Relaxed surfaces of AgNbO3 (C2/m)

Miller indices refer to the conventional cell with roughly a = 9.5 Å, b = 8.3 Å, c = 7.2 Å, beta = 94.4°. A slab's termination, or an adsorbate's site, needn't be the most stable one. Unless it was free, the lattice is the bulk crystal's, which may come from another functional.

A (101) slab (16 Ag, 16 Nb and 48 O atoms), relaxed in r2SCAN:
80
Lattice="8.336 0 0 0 12.3748 0 0 0 28.0414" pbc="T T F"
O 0.163 9.975 8.382
Ag 0.51 12.093 8.492
O 0.764 1.883 8.764
O 4.189 5.263 9.148
O 6.996 4.819 9.446
O 6.544 2.18 9.626
O 1.396 4.604 9.572
O 1.416 7.522 9.628
O 6.925 7.703 9.619
Nb 8.112 3.174 9.796
Ag 2.438 1.409 9.866
Nb 0.105 8.996 9.86
Ag 4.575 3.22 9.952
Nb 2.518 6.001 9.959
Nb 5.826 6.217 9.959
Ag 6.608 0.114 10.143
O 4.172 7.372 10.413
O 1.536 10.226 10.648
O 6.988 10.401 10.61
O 4.175 1.095 10.933
O 0.085 3.012 11.594
O 2.678 5.803 11.816
O 5.808 5.903 11.779
O 8.323 8.823 12.079
Ag 0.14 1.007 12.369
Nb 4.153 7.337 12.429
O 5.52 8.655 12.541
Nb 6.697 10.144 12.486
Nb 1.699 10.158 12.497
Ag 2.485 3.817 12.64
Nb 4.193 0.7 12.729
Ag 6.086 3.887 12.7
O 2.731 8.527 12.695
O 2.93 11.498 12.742
O 5.548 11.577 12.704
Ag 8.268 6.97 13.043
O 0.062 11.297 12.971
O 2.748 1.805 13.37
O 5.574 1.854 13.445
O 8.227 5.128 13.939
O 4.301 6.501 14.038
O 6.953 9.776 14.532
O 1.443 9.824 14.608
Ag 4.26 4.66 14.934
O 4.129 0.332 15.006
O 1.262 0.132 15.235
Nb 8.334 10.93 15.248
O 6.979 0.053 15.273
O 1.461 3.103 15.282
Ag 6.441 7.742 15.277
Ag 1.707 7.812 15.337
O 7.008 2.974 15.437
Nb 2.493 1.471 15.48
Nb 5.831 1.486 15.491
Nb 0.039 4.293 15.549
Ag 4.052 10.623 15.608
O 4.205 2.806 15.899
O 6.719 5.727 16.199
O 1.514 5.826 16.162
O 4.107 8.618 16.383
O 0.017 10.535 17.044
O 2.655 1.403 17.33
O 5.54 1.229 17.368
O 0.019 4.257 17.565
Ag 5.92 11.515 17.835
Nb 6.701 5.413 18.019
Nb 1.674 5.629 18.018
Ag 7.953 8.409 18.026
Nb 4.087 2.634 18.117
Ag 1.754 10.221 18.112
Nb 4.415 8.456 18.181
O 2.776 4.108 18.35
O 5.603 3.926 18.359
O 2.796 7.025 18.406
O 5.984 9.45 18.351
O 5.532 6.81 18.531
O 0.003 6.367 18.83
O 3.428 9.747 19.213
Ag 3.682 11.911 19.486
O 4.029 1.655 19.596
